Relaxed point defects in VN (P-6m2)

Each is one defect in a periodic cell, named by the atoms that it adds and removes. Nearby atoms may have rearranged, and its site needn't be the most stable one. Unless it was free, the lattice is the bulk crystal's, which may come from another functional.

One interstitial H atom (HN8V8), relaxed in r2SCAN with the lattice free:
17
Lattice="0 0 -5.2713 -2.7492 -4.7617 0 -2.7492 4.7617 0" pbc="T T T"
V -1.429 -2.313 -5.234
V -2.765 0 -5.234
V -0.094 0 -5.234
H -4.179 0.816 -5.234
V -1.429 2.403 -5.234
N -2.824 -3.14 -3.899
N -4.179 -0.795 -3.899
N -1.429 -0.771 -3.914
N -2.784 1.621 -3.899
V -1.429 -2.362 -2.598
V -2.807 0.024 -2.598
V -0.051 0.024 -2.598
V -1.429 2.403 -2.598
N -2.824 -3.14 -1.298
N -4.179 -0.795 -1.298
N -1.429 -0.771 -1.283
N -2.784 1.621 -1.298
